Relaxed structures from a DFT study of the aqueous equilibrium C6H8O7 ⇌ C6H7O7⁻ + H⁺; ligand, in any protonation state: citrate

They can include metastable forms and fragments. Learned potentials proposed many of the starting structures.

A dissolved species with 12 outer waters (6 C, 31 H and 19 O atoms, charge -1, singlet), relaxed in B3LYP-D4 in a continuum of water:
56
pbc="F F F"
O 2.403 2.254 -0.926
C 1.102 1.805 -0.561
C 0.495 1.043 -1.74
C 1.144 -0.285 -2.032
O 2.081 -0.749 -1.394
O 0.58 -0.927 -3.043
C 0.254 3.065 -0.209
C -1.167 2.768 0.215
O -1.372 2.807 1.512
O -2.049 2.515 -0.605
C 1.225 0.92 0.707
O 0.192 0.293 1.065
O 2.328 0.941 1.306
H -0.573 0.846 -1.572
H 0.549 1.667 -2.646
H 0.215 3.694 -1.109
H 0.776 3.61 0.588
H 2.973 2.049 -0.158
H 0.942 -1.874 -3.157
H -2.29 2.425 1.781
O -4.186 0.767 -0.234
H -3.812 -0.109 -0.503
H -3.478 1.408 -0.457
O -2.829 -0.383 3.875
H -3.052 -0.275 4.811
H -1.839 -0.408 3.846
O -3.102 -1.603 -1.132
H -2.274 -1.829 -0.642
H -2.799 -1.322 -2.025
O -0.845 -2.151 0.336
H -0.076 -2.662 -0.002
H -0.468 -1.273 0.559
O 1.556 -3.34 -0.538
H 2.028 -3.57 0.301
H 1.888 -2.448 -0.771
O -2.197 -0.69 -3.614
H -1.227 -0.745 -3.498
H -2.394 -1.295 -4.346
O -0.091 -0.372 3.651
H 0.027 -0.1 2.699
H 0.182 0.404 4.164
O 1.288 -3.424 -3.278
H 1.456 -3.665 -2.338
H 2.129 -3.582 -3.736
O -3.584 1.714 2.277
H -3.908 1.265 1.457
H -3.324 0.977 2.886
O 2.777 -3.718 1.88
H 2.742 -2.808 2.276
H 3.72 -3.938 1.838
O 2.599 -1.234 3.007
H 1.722 -1.173 3.436
H 2.578 -0.469 2.38
O 2.802 4.734 -2.123
H 2.667 3.856 -1.702
H 3.518 4.592 -2.76

A dissolved species with 12 outer waters (6 C, 31 H and 19 O atoms, charge -1, singlet), relaxed in B3LYP-D4 in a continuum of water:
56
pbc="F F F"
O 2.436 0.825 -1.156
C 1.02 0.723 -1.027
C 0.503 -0.136 -2.177
C 0.941 -1.58 -2.143
O 1.472 -2.103 -1.167
O 0.671 -2.219 -3.26
C 0.445 2.17 -1.107
C -1.042 2.3 -0.86
O -1.344 2.769 0.335
O -1.892 2.01 -1.696
C 0.703 0.144 0.381
O -0.462 -0.28 0.599
O 1.639 0.207 1.217
H -0.595 -0.132 -2.208
H 0.833 0.306 -3.13
H 0.653 2.549 -2.117
H 0.989 2.783 -0.377
H 2.78 0.776 -0.24
H 0.947 -3.211 -3.25
H -2.361 2.791 0.526
O -0.658 2.704 3.125
H 0.123 2.167 3.416
H -0.615 2.739 2.152
O 1.298 -4.717 -3.369
H 1.679 -4.914 -2.481
H 2.038 -4.831 -4.011
O -0.315 -0.899 4.976
H -0.043 -1.809 4.785
H -0.94 -0.659 4.247
O -3.24 3.488 3.672
H -3.244 4.43 3.899
H -2.288 3.243 3.608
O -4.208 0.136 1.405
H -3.462 0.078 2.047
H -3.805 -0.21 0.573
O 2.148 -4.743 -0.749
H 3.104 -4.799 -0.599
H 1.957 -3.78 -0.839
O 1.393 1.023 3.821
H 1.491 0.658 2.909
H 0.897 0.327 4.307
O 3.555 2.774 -2.79
H 4.349 2.367 -3.166
H 3.17 2.079 -2.21
O -2.766 -0.677 -0.828
H -2.802 0.128 -1.372
H -1.896 -0.583 -0.369
O -1.851 0.078 2.912
H -1.638 1.018 3.089
H -1.296 -0.125 2.116
O -3.805 2.821 1.044
H -3.696 3.135 1.974
H -4.046 1.863 1.139
O 3.312 -4.971 -5.245
H 4.056 -4.377 -5.06
H 3.71 -5.856 -5.272
